Relaxed structures: R-3m KSmS2(0001) on Pnnm CaBr2(010)

10 cells of KSmS2(0001) on 5 of CaBr2(010), with [14-50] along [10-2]; the film is strained by +0.1% and −2.6% in the plane and +0.8% along its normal. The learned potential PET-MAD placed the film on the substrate, for up to three pairs of terminations. DFT then relaxed up to 6 Å on each side of the interface, with the rest of the substrate held and the rest of the film rigid, and the same atoms of each slab alone.

The interface (60 Br, 30 Ca, 30 K, 60 S and 30 Sm atoms), relaxed in r2SCAN+rVV10:
210
Lattice="-8.6662 6.5956 0 -4.3331 -13.1911 0 0 0 57.6" pbc="T T F"
Br -8.66 -8.635 6.877
Br -4.327 -8.635 6.877
Br -8.66 -2.04 6.877
Br -4.327 -2.04 6.877
Br -8.66 4.556 6.877
Ca -6.495 -9.843 8.188
Ca -10.828 -3.248 8.188
Ca -6.495 -3.248 8.188
Ca -2.162 -3.248 8.188
Ca -6.495 3.348 8.188
Br -4.329 -11.594 9.15
Br -8.662 -4.998 9.15
Br -4.329 -4.998 9.15
Br -8.662 1.597 9.15
Br -4.329 1.597 9.15
Br -10.831 -8.214 10.516
Br -6.498 -8.214 10.516
Br -10.831 -1.618 10.516
Br -6.498 -1.618 10.516
Br -2.165 -1.618 10.516
Ca -8.665 -6.599 11.543
Ca -4.332 -6.599 11.543
Ca -8.665 -0.004 11.543
Ca -4.332 -0.004 11.543
Ca -8.665 6.592 11.543
Br -10.833 -5.11 12.735
Br -6.5 -5.11 12.735
Br -2.167 -5.11 12.735
Br -6.5 1.485 12.735
Br -2.166 1.485 12.735
Br -8.666 -8.408 13.784
Br -4.333 -8.408 13.784
Br -8.666 -1.812 13.784
Br -4.333 -1.813 13.784
Br -8.666 4.783 13.784
Ca -6.5 -9.893 14.984
Ca -10.833 -3.298 14.984
Ca -6.5 -3.298 14.984
Ca -2.167 -3.298 14.984
Ca -6.5 3.298 14.984
Br -4.333 -11.379 16.183
Br -8.666 -4.783 16.183
Br -4.333 -4.783 16.183
Br -8.666 1.813 16.183
Br -4.333 1.813 16.183
Br -10.833 -8.081 17.233
Br -6.5 -8.081 17.233
Br -10.833 -1.485 17.233
Br -6.5 -1.485 17.233
Br -2.167 -1.485 17.233
Ca -8.666 -6.596 18.432
Ca -4.333 -6.596 18.432
Ca -8.666 0 18.432
Ca -4.333 0 18.432
Ca 0 0 18.432
Br -10.833 -5.11 19.631
Br -6.5 -5.11 19.631
Br -2.167 -5.11 19.631
Br -6.5 1.485 19.631
Br -2.166 1.485 19.631
Br -8.666 -8.408 20.681
Br -4.333 -8.408 20.681
Br -8.666 -1.812 20.681
Br -4.333 -1.813 20.681
Br -8.666 4.783 20.681
Ca -6.486 -9.922 21.865
Ca -10.845 -3.295 21.905
Ca -6.5 -3.297 21.862
Ca -2.163 -3.326 21.861
Ca -6.5 3.294 21.868
Br -8.669 -4.902 22.921
Br -4.351 -4.912 22.938
Br -8.651 1.664 22.917
Br -4.324 1.696 22.945
Br -4.328 -11.484 23.07
Br -2.132 -1.703 24.205
Br -6.481 -8.355 24.266
Br -6.536 -1.752 24.296
Br -10.806 -1.703 24.346
Br -6.506 4.867 24.28
Ca -8.625 -6.599 25.173
Ca -4.345 -0.04 25.183
Ca -4.372 -6.567 25.252
Ca -8.616 0.085 25.274
Ca -8.659 6.556 25.367
Br -2.183 -5.21 26.428
Br -6.414 1.213 26.591
Br -10.747 -5.556 26.714
Br -6.537 -5.53 26.681
Br -2.238 0.816 26.843
K -9.326 -7.439 29.529
K -10.19 -3.553 29.508
K -3.21 -2.203 29.498
K -4.142 1.769 29.499
K -2.381 -6.146 29.571
S -3.12 -8.398 31.319
S -10.921 -5.75 31.343
S -3.984 -4.421 31.328
S -4.845 -0.479 31.306
S -5.719 3.496 31.323
S -6.178 -11.024 31.359
S -7.04 -7.064 31.36
S -7.912 -3.114 31.356
S -0.965 -1.794 31.359
S -8.766 0.846 31.365
Sm -4.742 -6.651 32.849
Sm -5.607 -2.692 32.841
Sm -6.467 1.262 32.842
Sm -3.88 -10.612 32.854
Sm -7.732 -9.28 32.899
Sm -8.599 -5.321 32.91
Sm -1.664 -4.001 32.909
Sm -9.465 -1.369 32.902
Sm -2.534 -0.045 32.894
Sm -7.338 5.219 32.86
S -4.56 -12.818 34.417
S -5.423 -8.855 34.414
S -9.358 -7.547 34.425
S -2.428 -6.229 34.417
S -6.285 -4.899 34.413
S -10.229 -3.587 34.423
S -3.295 -2.268 34.417
S -7.152 -0.943 34.409
S -4.16 1.686 34.416
S -8.017 3.007 34.416
K -6.163 -11.084 36.549
K -3.13 -8.445 36.549
K -7.03 -7.126 36.549
K -10.929 -5.807 36.549
K -3.996 -4.488 36.549
K -7.896 -3.169 36.549
K -0.963 -1.85 36.549
K -4.863 -0.531 36.549
K -8.763 0.788 36.549
K -5.73 3.427 36.549
S -3.852 -10.642 38.687
S -7.752 -9.323 38.687
S -4.719 -6.685 38.687
S -8.618 -5.365 38.687
S -1.685 -4.046 38.687
S -5.585 -2.727 38.687
S -9.485 -1.408 38.687
S -2.552 -0.089 38.687
S -6.452 1.23 38.687
S -7.318 5.187 38.687
Sm -4.575 -12.842 40.222
Sm -5.441 -8.885 40.222
Sm -9.341 -7.566 40.222
Sm -2.408 -6.247 40.222
Sm -6.308 -4.928 40.222
Sm -10.208 -3.608 40.222
Sm -3.275 -2.289 40.222
Sm -7.175 -0.97 40.222
Sm -4.142 1.668 40.222
Sm -8.041 2.987 40.222
S -6.164 -11.086 41.759
S -3.131 -8.448 41.759
S -7.031 -7.129 41.759
S -10.93 -5.809 41.759
S -3.997 -4.49 41.759
S -7.897 -3.171 41.759
S -0.964 -1.852 41.759
S -4.864 -0.533 41.759
S -8.764 0.786 41.759
S -5.731 3.424 41.759
K -3.852 -10.644 43.895
K -7.752 -9.325 43.895
K -4.719 -6.687 43.895
K -8.618 -5.367 43.895
K -1.685 -4.048 43.895
K -5.585 -2.729 43.895
K -9.485 -1.41 43.895
K -2.552 -0.091 43.895
K -6.452 1.228 43.895
K -7.318 5.186 43.895
S -4.596 -12.864 46.022
S -5.463 -8.907 46.022
S -9.325 -7.58 46.023
S -2.392 -6.261 46.023
S -6.33 -4.95 46.022
S -10.191 -3.623 46.023
S -3.258 -2.304 46.023
S -7.196 -0.992 46.022
S -4.125 1.654 46.023
S -8.063 2.965 46.022
Sm -6.146 -11.11 47.524
Sm -3.156 -8.482 47.468
Sm -7.013 -7.152 47.524
Sm -10.956 -5.844 47.468
Sm -4.023 -4.524 47.468
Sm -7.88 -3.195 47.524
Sm -0.947 -1.876 47.524
Sm -4.89 -0.567 47.468
Sm -8.746 0.762 47.524
Sm -5.756 3.39 47.468
S -3.845 -10.684 48.944
S -4.712 -6.727 48.944
S -5.578 -2.769 48.944
S -6.445 1.188 48.944
S -7.311 5.145 48.944
S -7.771 -9.366 48.984
S -8.637 -5.409 48.984
S -1.704 -4.09 48.984
S -9.504 -1.452 48.984
S -2.571 -0.133 48.984
K -9.376 -7.643 50.809
K -2.442 -6.324 50.809
K -10.242 -3.686 50.809
K -3.309 -2.366 50.809
K -4.176 1.591 50.809

The strained slab of R-3m KSmS2(0001) alone (30 K, 60 S and 30 Sm atoms), relaxed in r2SCAN+rVV10:
120
Lattice="-8.6662 6.5956 0 -4.3331 -13.1911 0 0 0 34.56" pbc="T T F"
K -9.309 -7.479 6.596
K -2.376 -6.159 6.596
K -10.176 -3.52 6.596
K -3.242 -2.201 6.596
K -4.109 1.757 6.596
S -6.173 -11.027 8.428
S -3.115 -8.39 8.384
S -7.04 -7.07 8.428
S -10.915 -5.752 8.384
S -3.982 -4.432 8.384
S -7.906 -3.112 8.428
S -0.973 -1.793 8.428
S -4.848 -0.475 8.384
S -8.773 0.845 8.428
S -5.715 3.482 8.385
Sm -3.873 -10.611 9.914
Sm -4.74 -6.654 9.914
Sm -5.606 -2.697 9.914
Sm -6.473 1.261 9.914
Sm -7.339 5.218 9.915
Sm -7.731 -9.281 9.971
Sm -8.598 -5.324 9.971
Sm -1.665 -4.005 9.971
Sm -9.464 -1.367 9.971
Sm -2.531 -0.047 9.971
S -4.552 -12.818 11.474
S -5.419 -8.86 11.474
S -9.361 -7.548 11.481
S -2.429 -6.229 11.481
S -6.285 -4.903 11.474
S -10.228 -3.59 11.481
S -3.295 -2.271 11.481
S -7.152 -0.946 11.474
S -4.162 1.686 11.481
S -8.019 3.012 11.474
K -6.164 -11.083 13.606
K -3.131 -8.445 13.606
K -7.03 -7.126 13.606
K -10.93 -5.807 13.606
K -3.997 -4.487 13.606
K -7.897 -3.168 13.606
K -0.964 -1.849 13.606
K -4.864 -0.53 13.606
K -8.764 0.789 13.606
K -5.73 3.427 13.606
S -3.853 -10.642 15.744
S -7.753 -9.322 15.744
S -4.719 -6.684 15.744
S -8.619 -5.365 15.744
S -1.686 -4.046 15.744
S -5.586 -2.727 15.744
S -9.486 -1.408 15.744
S -2.553 -0.089 15.744
S -6.453 1.231 15.744
S -7.319 5.188 15.744
Sm -4.576 -12.842 17.279
Sm -5.442 -8.884 17.279
Sm -9.342 -7.565 17.279
Sm -2.409 -6.246 17.279
Sm -6.309 -4.927 17.279
Sm -10.209 -3.608 17.279
Sm -3.276 -2.289 17.279
Sm -7.175 -0.97 17.279
Sm -4.142 1.669 17.279
Sm -8.042 2.988 17.279
S -6.165 -11.085 18.816
S -3.132 -8.447 18.816
S -7.031 -7.128 18.816
S -10.931 -5.809 18.816
S -3.998 -4.49 18.816
S -7.898 -3.171 18.816
S -0.965 -1.852 18.816
S -4.865 -0.532 18.816
S -8.765 0.787 18.816
S -5.731 3.425 18.816
K -3.853 -10.643 20.952
K -7.752 -9.324 20.952
K -4.719 -6.686 20.952
K -8.619 -5.367 20.952
K -1.686 -4.048 20.952
K -5.586 -2.729 20.952
K -9.486 -1.41 20.952
K -2.553 -0.09 20.952
K -6.452 1.229 20.952
K -7.319 5.186 20.952
S -4.597 -12.864 23.078
S -5.464 -8.906 23.078
S -9.325 -7.58 23.08
S -2.392 -6.261 23.08
S -6.33 -4.949 23.078
S -10.192 -3.622 23.08
S -3.259 -2.303 23.08
S -7.197 -0.992 23.078
S -4.125 1.654 23.08
S -8.063 2.966 23.078
Sm -3.157 -8.481 24.524
Sm -10.957 -5.843 24.524
Sm -4.024 -4.524 24.524
Sm -4.89 -0.567 24.524
Sm -5.757 3.391 24.524
Sm -6.147 -11.109 24.581
Sm -7.014 -7.152 24.581
Sm -7.88 -3.195 24.581
Sm -0.947 -1.875 24.581
Sm -8.747 0.763 24.581
S -3.846 -10.684 26
S -7.771 -9.366 26.041
S -4.712 -6.726 26
S -8.638 -5.409 26.041
S -1.705 -4.09 26.041
S -5.579 -2.769 26
S -9.505 -1.451 26.041
S -2.572 -0.132 26.041
S -6.446 1.188 26
S -7.312 5.146 26
K -9.376 -7.642 27.865
K -2.443 -6.323 27.865
K -10.243 -3.685 27.865
K -3.31 -2.366 27.865
K -4.176 1.591 27.865
